Relaxed surfaces of Cu3Cs3Sb2O8 (R-3m)

Miller indices refer to the conventional cell with roughly a = 6.4 Å, c = 27.6 Å. A slab's termination, or an adsorbate's site, needn't be the most stable one. Unless it was free, the lattice is the bulk crystal's, which may come from another functional.

A (0001) slab (12 Cs, 12 Cu, 32 O and 8 Sb atoms), relaxed in r2SCAN with the first 38 atoms held:
64
Lattice="6.6119 0 0 0 11.4522 0 0 0 34.348" pbc="T T F"
Cu 0 1.909 12.682
Cu 1.653 4.772 12.682
Cu 4.959 4.772 12.682
Cu 3.306 7.635 12.682
Cu 1.653 10.498 12.682
Cu 4.959 10.498 12.682
O 0 1.788 14.497
O 1.757 4.832 14.497
O 4.855 4.832 14.497
O 3.306 7.514 14.497
O 1.549 10.558 14.497
O 5.063 10.558 14.497
Cs 3.306 1.909 14.641
Cs 0 7.635 14.641
Sb 0 0 15.164
Sb 3.306 5.726 15.164
O 0 0 17.003
O 3.306 5.726 17.003
Cs 0 3.817 17.174
Cs 3.306 9.543 17.174
O 3.306 1.909 17.345
O 0 7.635 17.345
Sb 3.306 1.909 19.184
Sb 0 7.635 19.184
Cs 0 0 19.707
Cs 3.306 5.726 19.707
O 3.306 0.12 19.851
O 1.757 2.803 19.851
O 4.855 2.803 19.851
O 0 5.846 19.851
O 1.549 8.529 19.851
O 5.063 8.529 19.851
Cu 3.306 0 21.666
Cu 1.653 2.863 21.666
Cu 4.959 2.863 21.666
Cu 0 5.726 21.666
Cu 1.653 8.589 21.666
Cu 4.959 8.589 21.666
O 0 3.395 8.377
O 3.306 9.942 8.382
Cs 0 0.077 8.542
Sb 0 3.739 10.18
Sb 3.306 9.629 10.196
Cs 3.306 2.104 10.296
Cs 0 7.493 10.414
O 0 1.962 10.89
O 1.526 4.662 10.866
O 5.086 4.662 10.866
O 3.306 7.838 10.861
O 1.731 10.48 10.872
O 4.881 10.48 10.872
O 1.575 2.881 23.476
O 5.037 2.881 23.476
O 0 5.523 23.487
O 1.78 8.699 23.482
O 4.832 8.699 23.482
O 3.306 11.399 23.458
Cs 3.306 5.868 23.934
Cs 0 11.257 24.052
Sb 0 3.732 24.152
Sb 3.306 9.622 24.168
Cs 3.306 1.832 25.806
O 0 3.419 25.966
O 3.306 9.966 25.971

A (0001) slab (6 Cs, 6 Cu, 16 O and 4 Sb atoms), relaxed in r2SCAN with the first 19 atoms held:
32
Lattice="6.6119 0 0 -3.306 5.7261 0 0 0 34.1765" pbc="T T F"
Cu 0 1.909 12.682
Cu -1.653 4.772 12.682
Cu 1.653 4.772 12.682
O 0 1.788 14.497
O -1.757 4.832 14.497
O 1.757 4.832 14.497
Cs 3.306 1.909 14.641
Sb 0 0 15.164
O 0 0 17.003
Cs 0 3.817 17.174
O 3.306 1.909 17.345
Sb 3.306 1.909 19.184
Cs 0 0 19.707
O 3.306 0.12 19.851
O 1.757 2.803 19.851
O 4.855 2.803 19.851
Cu 3.306 0 21.666
Cu -1.653 2.863 21.666
Cu 1.653 2.863 21.666
O 0 3.817 8.305
Cs 0 0 8.627
Sb 0 3.817 10.161
Cs 3.306 1.909 10.81
O 0 2.013 10.853
O -1.563 4.72 10.853
O 1.563 4.72 10.853
O -1.54 2.928 23.449
O 1.54 2.928 23.449
O 0 5.596 23.449
Sb 0 3.817 24.151
Cs 0 0 24.998
O 0 3.817 25.978
